Relaxed structures from a DFT study of Si on N's site next to interstitial H in Si3N4 (P63/m)

They can include metastable forms and reference structures, such as a clean host or a free molecule. Learned potentials proposed many of the starting structures, and made any amorphous part.

A periodic cell (HN95Si73, charge -2), relaxed in DD-r2SCAN (24.8% exact exchange):
169
Lattice="0 -13.1054 0 11.3496 -6.5527 0 -3.7832 6.5527 11.5686" pbc="T T T"
N 8.577 -15.34 0.691
Si 5.403 -14.603 0.72
Si 9.919 -14.267 0.687
N 5.237 -12.893 0.727
N 1.341 -11.182 0.716
N 8.947 -11.095 0.703
Si -0.223 -10.446 0.723
Si 7.366 -10.43 0.728
N -0.032 -8.733 0.704
N 4.793 -8.729 0.723
N 7.556 -8.722 0.735
Si 1.568 -8.088 0.72
Si 9.148 -8.07 0.728
Si 6.175 -7.696 0.736
N 1.427 -6.358 0.666
N 8.951 -6.356 0.714
N 5.135 -4.575 0.718
Si 3.577 -3.813 0.689
N 1.003 -2.142 0.716
N 3.814 -2.12 0.664
Si 2.407 -1.137 0.723
N 9.727 -13.316 2.056
Si 3.993 -9.289 2.149
N 2.355 -8.816 2.071
Si 1.452 -5.371 2.132
N 0.005 -4.386 2.142
N 2.712 -4.124 2.095
N 10.326 -17.532 2.155
Si 7.818 -15.756 2.193
N 6.223 -15.066 2.163
N 2.375 -13.312 2.17
Si 5.203 -11.98 2.182
Si 2.199 -11.594 2.165
Si 9.77 -11.613 2.151
N 3.813 -10.99 2.174
N 6.574 -10.936 2.174
N 9.984 -8.517 2.168
N 6.134 -6.744 2.176
Si 8.917 -5.414 2.162
Si 5.963 -5.013 2.176
N 7.559 -4.37 2.166
Si 0.22 -2.682 2.169
N 8.641 -15.258 3.614
Si 5.396 -14.63 3.618
Si 10.136 -14.079 3.612
N 5.255 -12.915 3.62
N 1.354 -11.177 3.616
N 8.961 -11.126 3.616
Si -0.246 -10.486 3.611
Si 7.382 -10.442 3.619
N -0.025 -8.805 3.61
N 4.787 -8.782 3.613
N 7.552 -8.727 3.617
Si 1.603 -8.321 3.613
Si 9.147 -8.072 3.613
Si 6.152 -7.707 3.613
H -0.07 -6.488 3.611
Si 2.641 -6.451 3.618
N 8.953 -6.357 3.609
N 5.159 -4.499 3.613
Si 3.537 -3.845 3.615
N 1 -2.149 3.618
N 3.802 -2.136 3.618
Si 2.407 -1.144 3.619
Si 7.819 -2.65 5.035
Si 5.203 -11.982 5.059
Si 2.199 -11.595 5.068
N 3.813 -10.992 5.058
N 6.574 -10.937 5.065
Si 3.993 -9.291 5.076
N 6.134 -6.745 5.05
Si 1.451 -5.37 5.102
Si 8.917 -5.413 5.055
Si -1.58 -5.059 5.08
Si 5.963 -5.013 5.051
N 0.005 -4.386 5.094
N 7.559 -4.369 5.056
N 2.711 -4.122 5.136
Si 0.22 -2.681 5.067
N -1.367 -1.965 5.059
N 6.223 -1.96 5.073
N 2.375 -0.208 5.07
N -1.023 2.126 5.065
N 2.355 -8.817 5.155
N -1.622 -6.762 5.168
N 8.578 -15.337 6.536
N 5.236 -12.894 6.516
N 1.342 -11.183 6.517
N 8.946 -11.094 6.529
Si -0.222 -10.443 6.496
Si 7.364 -10.433 6.513
N -0.03 -8.73 6.513
N 4.793 -8.734 6.502
N 7.553 -8.724 6.5
Si 1.57 -8.086 6.506
Si 9.146 -8.071 6.499
Si -1.429 -7.712 6.536
Si 6.173 -7.698 6.49
N 8.949 -6.357 6.5
N 5.135 -4.575 6.508
Si 3.578 -3.812 6.541
N 1.001 -2.14 6.522
Si 5.403 -1.499 6.517
Si 2.408 -1.137 6.518
N 1.429 -6.354 6.569
N 3.815 -2.12 6.573
N 3.774 -10.929 7.941
Si 3.976 -9.219 7.945
N 6.131 -6.761 7.937
Si 5.962 -5.044 7.947
N -1.376 -1.962 7.948
Si -2.416 1.144 7.938
N -1.026 2.165 7.944
Si 5.16 -11.95 7.951
N 6.549 -10.93 7.956
N 2.403 -8.523 7.968
N -1.432 -6.754 7.978
Si 1.386 -5.4 7.98
Si -1.585 -5.035 7.959
N 0.003 -4.368 7.977
N 2.766 -4.352 7.977
N 7.55 -4.392 7.961
Si 0.204 -2.659 7.956
Si 7.772 -2.69 7.965
N 6.208 -1.966 7.971
N 2.376 -0.202 7.972
Si 2.186 1.508 7.955
Si 7.351 -10.438 9.401
N -0.003 -8.728 9.385
N 4.792 -8.741 9.386
N 7.555 -8.73 9.387
Si 1.582 -8.058 9.404
Si -1.383 -7.702 9.407
Si 6.172 -7.706 9.38
N 1.414 -6.339 9.429
N -2.42 -4.581 9.405
N 5.146 -4.583 9.396
Si 3.572 -3.879 9.416
N 1.004 -2.162 9.405
N 3.781 -2.173 9.426
Si -2.208 -1.51 9.39
Si 5.367 -1.51 9.403
Si 2.4 -1.149 9.411
N -2.377 0.205 9.377
N 5.186 0.205 9.393
N 1.355 1.961 9.397
Si -0.218 2.672 9.381
N -2.77 4.374 9.406
Si 5.149 -11.963 10.841
N 3.766 -10.946 10.823
N 6.542 -10.945 10.839
Si 3.984 -9.244 10.832
N 2.424 -8.519 10.837
N -1.409 -6.752 10.843
N 6.129 -6.758 10.811
Si -1.595 -5.041 10.848
Si 5.981 -5.038 10.84
N 7.568 -4.372 10.833
Si 0.193 -2.661 10.847
N -1.384 -1.973 10.825
N 6.196 -1.958 10.847
Si -2.398 1.149 10.823
Si 2.177 1.509 10.847
N -1.018 2.195 10.824
Si 1.379 -5.392 10.864
N -0.007 -4.37 10.861
N 2.766 -4.368 10.857
Si 7.774 -2.664 10.851
N 2.355 -0.206 10.855

A periodic cell (HN95Si73, charge +2), relaxed in r2SCAN:
169
Lattice="0 -13.173 0 11.4081 -6.5865 0 -3.8027 6.5865 11.6245" pbc="T T T"
N 0 -8.783 0.641
N 8.62 -15.336 0.715
Si 5.391 -14.703 0.721
Si 10.034 -14.346 0.692
N 5.171 -12.984 0.713
N 1.366 -11.214 0.715
N 9.008 -11.224 0.731
Si 7.404 -10.636 0.745
Si -0.198 -10.485 0.692
N 4.79 -8.777 0.731
Si 1.573 -8.104 0.692
Si 9.311 -8.031 0.745
Si 6.102 -7.682 0.745
N 1.423 -6.384 0.715
N 9.018 -6.348 0.731
N 5.185 -4.574 0.713
Si 3.586 -3.905 0.721
N 1.053 -2.204 0.713
N 3.803 -2.196 0.733
Si 2.432 -1.155 0.721
N 7.606 -8.783 0.976
H 7.605 -8.783 2.008
N 10.399 -17.515 2.146
N 10.055 -13.423 2.146
N 2.363 -8.584 2.146
Si 7.819 -15.811 2.175
N 6.232 -15.128 2.178
N 2.38 -13.386 2.178
Si 5.115 -12.066 2.174
Si 2.178 -11.67 2.175
Si 9.878 -11.72 2.16
N 6.593 -11.133 2.177
N 3.773 -10.991 2.174
Si 3.926 -9.282 2.16
N 10.147 -8.484 2.177
N 6.076 -6.731 2.177
Si 1.412 -5.453 2.175
Si 9.013 -5.346 2.16
Si 6.008 -4.984 2.174
N 0.026 -4.411 2.174
N 2.798 -4.421 2.178
N 7.609 -4.36 2.174
Si 0.286 -2.712 2.174
N 8.618 -15.316 3.632
Si 5.389 -14.712 3.634
Si 10.041 -14.334 3.628
N 5.135 -13 3.627
N 9.037 -11.404 3.62
N 1.349 -11.226 3.632
Si -0.213 -10.485 3.628
N 0 -8.783 3.625
N 4.619 -8.712 3.62
Si 1.581 -8.116 3.628
N 1.442 -6.393 3.632
N 9.16 -6.232 3.62
N 5.188 -4.534 3.627
Si 3.579 -3.898 3.634
N 1.085 -2.227 3.627
N 3.803 -2.196 3.643
Si 2.441 -1.152 3.634
Si 7.413 -10.889 3.671
Si 9.526 -7.896 3.671
Si 5.877 -7.563 3.671
Si 7.606 -8.783 4.252
Si 5.089 -12.109 5.11
Si 2.173 -11.673 5.09
N 6.592 -11.279 5.134
N 3.772 -11.002 5.087
Si 3.934 -9.293 5.093
N 2.374 -8.584 5.104
N -1.358 -6.827 5.104
N 5.951 -6.657 5.134
Si 1.417 -5.456 5.09
Si 9 -5.348 5.093
Si -1.525 -5.121 5.093
Si 5.984 -4.94 5.11
N 0.037 -4.407 5.087
N 2.802 -4.419 5.097
N 7.601 -4.352 5.087
Si 0.336 -2.713 5.11
Si 7.819 -2.633 5.09
N 6.228 -1.952 5.097
N -1.134 -1.826 5.134
N 2.379 -0.218 5.097
N -1.014 2.235 5.104
N 7.606 -8.783 6.147
N 1.364 -11.219 6.55
N 9.017 -11.192 6.522
Si 7.398 -10.621 6.502
N 4.813 -8.801 6.522
Si 6.117 -7.684 6.502
N 1.428 -6.384 6.55
N 8.986 -6.355 6.522
Si -2.106 -1.457 6.502
N 8.617 -15.332 6.55
N 5.12 -13.012 6.578
Si -0.204 -10.487 6.559
N 0 -8.783 6.581
Si 1.578 -8.108 6.559
Si -1.373 -7.754 6.559
N 5.186 -4.516 6.578
Si 3.576 -3.896 6.562
N 1.102 -2.234 6.578
N 3.803 -2.196 6.568
Si 5.389 -1.543 6.562
Si 2.444 -1.15 6.562
Si 5.162 -12.03 7.993
N 3.797 -10.982 7.997
N 6.589 -11.004 7.963
Si 4.002 -9.272 7.996
N 2.43 -8.56 7.999
N -1.408 -6.79 7.999
N 6.19 -6.791 7.963
Si 1.389 -5.436 8
Si -1.577 -5.072 7.996
Si 6.016 -5.043 7.993
N 0.006 -4.396 7.997
N 2.787 -4.411 8.017
N 7.606 -4.385 7.997
Si 0.231 -2.689 7.993
Si 7.816 -2.667 8
N -1.37 -1.966 7.963
N 6.229 -1.97 8.017
N 2.394 -0.209 8.017
Si -2.424 1.169 7.996
Si 2.205 1.514 8
N -1.021 2.175 7.999
N 7.606 -8.783 9.318
Si 7.402 -10.502 9.417
N 4.825 -8.767 9.435
Si 1.591 -8.108 9.449
Si -1.379 -7.743 9.449
Si 6.219 -7.747 9.417
N 1.413 -6.382 9.449
N -2.425 -4.612 9.435
Si -2.212 -1.513 9.417
N -2.399 0.204 9.435
N 1.373 1.967 9.449
Si -0.211 2.675 9.449
N -2.785 4.413 9.449
N 0 -8.783 9.455
N 5.18 -4.62 9.453
Si 3.599 -3.919 9.46
N 1.015 -2.177 9.453
N 3.803 -2.196 9.547
Si 5.397 -1.512 9.461
Si 2.413 -1.158 9.46
N 5.213 0.208 9.453
Si 5.188 -11.995 10.883
N 3.806 -10.971 10.894
N 6.59 -10.985 10.869
Si 4.011 -9.252 10.892
N 2.43 -8.555 10.897
N -1.412 -6.792 10.897
N 6.206 -6.802 10.869
Si 1.361 -5.442 10.897
Si -1.599 -5.074 10.892
Si 6.033 -5.083 10.883
N -0.007 -4.393 10.894
N 2.783 -4.413 10.919
N 7.611 -4.398 10.894
Si 0.188 -2.684 10.883
Si 7.835 -2.689 10.898
N -1.387 -1.975 10.869
N 6.232 -1.972 10.919
N 2.394 -0.205 10.919
Si -2.412 1.151 10.892
Si 2.213 1.542 10.898
N -1.017 2.172 10.897

A periodic cell (HN95Si73), relaxed in r2SCAN:
169
Lattice="0 -13.173 0 11.4081 -6.5865 0 -3.8027 6.5865 11.6245" pbc="T T T"
N 1.432 -6.381 0.607
N 8.626 -15.351 0.737
Si 5.409 -14.68 0.726
Si 10.034 -14.335 0.729
N 5.25 -12.963 0.748
N 1.365 -11.231 0.718
N 8.976 -11.216 0.729
Si -0.214 -10.521 0.721
Si 7.399 -10.496 0.741
N -0.005 -8.798 0.731
N 4.823 -8.765 0.724
N 7.598 -8.78 0.739
Si 1.593 -8.124 0.709
Si 9.185 -8.105 0.718
Si 6.218 -7.736 0.731
N 8.968 -6.39 0.703
N 5.165 -4.603 0.715
Si 3.606 -3.849 0.68
N 1.009 -2.145 0.716
N 3.816 -2.144 0.68
Si 2.417 -1.135 0.715
Si 1.384 -5.311 1.98
N 10.371 -17.673 2.149
N 2.398 -8.808 2.095
N -0.032 -4.345 2.126
N 2.761 -4.243 2.113
Si 7.8 -15.853 2.179
N 6.219 -15.156 2.181
N 2.379 -13.373 2.178
N 10.04 -13.387 2.192
Si 5.222 -12.043 2.202
Si 2.226 -11.652 2.163
Si 9.816 -11.658 2.18
N 3.836 -11.033 2.193
N 6.599 -10.995 2.193
Si 4.039 -9.326 2.161
N 10.018 -8.528 2.177
N 6.164 -6.787 2.186
Si 8.933 -5.457 2.157
Si 5.975 -5.057 2.182
N 7.576 -4.393 2.175
Si 0.195 -2.634 2.17
N 8.591 -15.343 3.634
Si 5.398 -14.703 3.64
Si 10.018 -14.362 3.632
N 5.265 -12.985 3.645
N 1.387 -11.165 3.63
N 8.987 -11.204 3.636
Si -0.287 -10.637 3.624
Si 7.401 -10.494 3.642
N -0.118 -8.943 3.627
N 4.811 -8.8 3.635
N 7.588 -8.778 3.637
Si 1.54 -8.612 3.632
Si 9.174 -8.098 3.627
Si 6.195 -7.746 3.635
Si 1.974 -6.535 3.635
H 3.454 -6.534 3.634
N 8.959 -6.384 3.62
N 5.138 -4.589 3.634
Si 3.551 -3.86 3.633
N 0.998 -2.15 3.631
N 3.798 -2.158 3.634
Si 2.41 -1.141 3.632
Si 5.222 -12.044 5.09
Si 2.227 -11.653 5.097
N 3.836 -11.034 5.082
N 6.599 -10.997 5.091
Si 4.04 -9.328 5.109
N -1.368 -6.8 5.071
N 6.163 -6.787 5.085
Si 8.933 -5.456 5.081
Si -1.593 -5.071 5.09
Si 5.976 -5.057 5.086
N 7.576 -4.393 5.081
N -0.032 -4.345 5.143
Si 7.8 -2.679 5.089
Si 0.194 -2.634 5.09
N 6.218 -1.982 5.1
N -1.391 -1.944 5.076
N 2.38 -0.201 5.085
N -1.037 2.088 5.098
N 2.4 -8.807 5.169
N 2.761 -4.243 5.154
Si 1.384 -5.311 5.289
N 8.625 -15.347 6.53
N 5.248 -12.962 6.549
N 1.366 -11.229 6.541
N 8.974 -11.217 6.542
Si -0.212 -10.517 6.523
Si 7.396 -10.499 6.546
N -0.002 -8.794 6.522
N 4.825 -8.769 6.547
N 7.596 -8.783 6.537
Si 9.183 -8.108 6.534
Si -1.373 -7.746 6.534
Si 6.217 -7.737 6.541
N 8.968 -6.393 6.529
N 1.008 -2.145 6.545
Si 2.417 -1.136 6.548
Si 1.596 -8.122 6.555
N 5.165 -4.604 6.553
Si 3.606 -3.85 6.587
N 3.816 -2.145 6.588
Si 5.408 -1.506 6.556
N 1.433 -6.38 6.663
Si 5.188 -12.01 7.993
N 3.803 -10.976 7.987
N 6.586 -10.989 7.997
Si 4.011 -9.261 8.001
N 2.43 -8.559 8.016
N -1.405 -6.79 7.983
N 6.186 -6.788 7.994
Si -1.585 -5.066 7.993
Si 6.01 -5.061 7.998
N 0.009 -4.387 8.019
N 2.785 -4.375 8.03
N 7.603 -4.384 7.982
Si 0.21 -2.667 7.994
Si 7.821 -2.67 7.99
N -1.381 -1.979 7.976
N 6.24 -1.968 8.002
N 2.396 -0.196 8.004
Si -2.429 1.16 7.958
Si 2.21 1.523 7.994
N -1.024 2.179 7.972
Si 1.4 -5.421 8.08
Si 7.395 -10.494 9.445
N 0.008 -8.77 9.423
N 7.605 -8.777 9.444
Si -1.375 -7.735 9.437
Si 6.223 -7.739 9.447
N -2.428 -4.612 9.44
N 1.017 -2.166 9.446
Si -2.211 -1.519 9.426
Si 5.398 -1.513 9.448
N -2.387 0.205 9.389
N 5.212 0.21 9.439
N 1.374 1.978 9.44
Si -0.206 2.69 9.416
N -2.778 4.418 9.44
N 4.826 -8.764 9.451
Si 1.601 -8.1 9.461
N 1.424 -6.376 9.508
N 5.181 -4.611 9.456
Si 3.6 -3.895 9.475
N 3.807 -2.182 9.469
Si 2.421 -1.148 9.452
Si -2.404 1.164 10.815
Si 5.174 -12.017 10.887
N 3.799 -10.974 10.893
N 6.582 -11.002 10.893
Si 4.018 -9.261 10.902
N 2.438 -8.56 10.907
N -1.405 -6.782 10.884
N 6.198 -6.793 10.903
Si 1.389 -5.418 10.939
Si -1.592 -5.063 10.891
Si 6.022 -5.067 10.902
N 0.001 -4.387 10.917
N 2.784 -4.394 10.919
N 7.615 -4.387 10.876
Si 0.206 -2.67 10.894
Si 7.819 -2.667 10.891
N -1.379 -1.977 10.872
N 6.23 -1.969 10.899
N 2.383 -0.199 10.904
Si 2.205 1.526 10.895
N -1.019 2.211 10.862

A periodic cell (HN95Si73, charge -2), relaxed in r2SCAN:
169
Lattice="0 -13.173 0 11.4081 -6.5865 0 -3.8027 6.5865 11.6245" pbc="T T T"
N 8.622 -15.418 0.695
Si 5.431 -14.678 0.724
Si 9.97 -14.339 0.691
N 5.264 -12.959 0.731
N 1.348 -11.24 0.72
N 8.992 -11.152 0.706
Si -0.224 -10.5 0.727
Si 7.403 -10.484 0.731
N -0.032 -8.778 0.708
N 4.817 -8.773 0.726
N 7.595 -8.767 0.739
Si 1.576 -8.129 0.724
Si 9.195 -8.112 0.731
Si 6.207 -7.735 0.739
N 1.434 -6.391 0.671
N 8.997 -6.389 0.718
N 5.161 -4.6 0.722
Si 3.596 -3.833 0.692
N 1.008 -2.151 0.72
N 3.834 -2.131 0.667
Si 2.42 -1.143 0.727
N 9.777 -13.383 2.066
N 2.367 -8.859 2.082
Si 1.457 -5.401 2.147
N 2.723 -4.146 2.104
N 10.38 -17.624 2.166
Si 7.859 -15.836 2.204
N 6.256 -15.143 2.174
N 2.389 -13.382 2.18
Si 5.229 -12.042 2.193
Si 2.21 -11.656 2.176
Si 9.819 -11.671 2.161
N 3.832 -11.046 2.185
N 6.607 -10.993 2.185
Si 4.013 -9.336 2.159
N 10.035 -8.56 2.179
N 6.165 -6.779 2.187
Si 8.964 -5.441 2.173
Si 5.995 -5.038 2.186
N 0.004 -4.408 2.153
N 7.598 -4.392 2.177
Si 0.221 -2.695 2.18
N 8.686 -15.335 3.632
Si 5.422 -14.707 3.635
Si 10.193 -14.151 3.629
N 5.281 -12.983 3.637
N 1.361 -11.239 3.633
N 9.006 -11.184 3.633
Si -0.245 -10.541 3.628
Si 7.419 -10.496 3.637
N -0.024 -8.853 3.627
N 4.811 -8.825 3.63
N 7.591 -8.772 3.634
Si 1.611 -8.356 3.631
Si 9.194 -8.113 3.631
Si 6.185 -7.746 3.631
H -0.06 -6.532 3.628
Si 2.662 -6.48 3.635
N 8.999 -6.39 3.626
N 5.187 -4.523 3.631
Si 3.554 -3.87 3.632
N 1.004 -2.158 3.636
N 3.821 -2.151 3.635
Si 2.42 -1.151 3.637
Si 5.229 -12.044 5.083
Si 2.21 -11.656 5.092
N 3.832 -11.048 5.082
N 6.607 -10.994 5.089
Si 4.013 -9.338 5.101
N 6.165 -6.779 5.075
Si 1.457 -5.4 5.122
Si 8.964 -5.441 5.08
Si -1.59 -5.083 5.105
Si 5.995 -5.039 5.076
N 0.003 -4.407 5.118
N 7.599 -4.391 5.08
Si 0.22 -2.694 5.091
Si 7.859 -2.663 5.059
N -1.374 -1.974 5.084
N 6.255 -1.97 5.097
N 2.389 -0.21 5.095
N -1.028 2.135 5.089
N 2.367 -8.861 5.18
N -1.63 -6.795 5.192
N 2.723 -4.144 5.162
N 5.263 -12.961 6.547
N 1.348 -11.241 6.548
Si -0.223 -10.497 6.528
Si 7.401 -10.487 6.545
N -0.03 -8.775 6.543
N 4.818 -8.778 6.534
N 7.592 -8.769 6.532
Si 1.578 -8.127 6.537
Si 9.193 -8.113 6.53
Si 6.204 -7.737 6.521
N 8.996 -6.39 6.532
N 5.161 -4.599 6.539
Si 5.431 -1.506 6.548
Si 2.42 -1.143 6.55
N 8.622 -15.414 6.567
N 8.991 -11.152 6.561
Si -1.436 -7.75 6.567
N 1.435 -6.388 6.599
Si 3.596 -3.833 6.573
N 1.006 -2.149 6.554
N 3.835 -2.131 6.605
Si 5.186 -12.012 7.989
N 3.793 -10.985 7.979
N 6.583 -10.987 7.995
Si 3.996 -9.266 7.984
N 2.416 -8.567 8.006
N -1.439 -6.788 8.017
N 6.162 -6.795 7.976
Si 1.393 -5.428 8.017
Si -1.593 -5.06 7.998
Si 5.993 -5.07 7.986
N 0.003 -4.39 8.015
N 2.78 -4.376 8.015
N 7.589 -4.414 8
Si 0.205 -2.672 7.994
Si 7.812 -2.703 8.003
N -1.383 -1.971 7.986
N 6.241 -1.975 8.009
N 2.389 -0.202 8.01
Si -2.429 1.149 7.977
Si 2.197 1.516 7.993
N -1.031 2.175 7.982
Si 7.389 -10.492 9.447
N -0.003 -8.773 9.431
N 4.817 -8.785 9.432
N 7.594 -8.775 9.432
Si 1.59 -8.099 9.45
Si 6.204 -7.745 9.425
N 5.171 -4.607 9.441
Si -2.219 -1.517 9.436
Si 5.395 -1.518 9.449
N -2.389 0.206 9.422
N 5.213 0.206 9.438
N 1.362 1.971 9.443
Si -0.22 2.685 9.426
Si -1.39 -7.741 9.453
N 1.421 -6.372 9.475
N -2.434 -4.605 9.45
Si 3.59 -3.899 9.461
N 1.009 -2.172 9.451
N 3.801 -2.184 9.471
Si 2.412 -1.154 9.456
N -2.784 4.398 9.452
Si 5.176 -12.025 10.893
N 3.785 -11.002 10.876
N 6.576 -11.002 10.892
Si 4.005 -9.29 10.885
N 2.437 -8.563 10.889
N -1.416 -6.786 10.895
N 6.161 -6.792 10.863
Si 1.386 -5.42 10.916
Si -1.604 -5.067 10.9
Si 6.012 -5.064 10.893
N -0.007 -4.393 10.913
N 2.779 -4.391 10.909
N 7.607 -4.395 10.886
Si 0.193 -2.674 10.899
Si 7.815 -2.677 10.904
N -1.391 -1.983 10.878
N 6.228 -1.968 10.899
N 2.367 -0.207 10.908
Si -2.411 1.155 10.877
Si 2.189 1.517 10.899
N -1.023 2.205 10.876
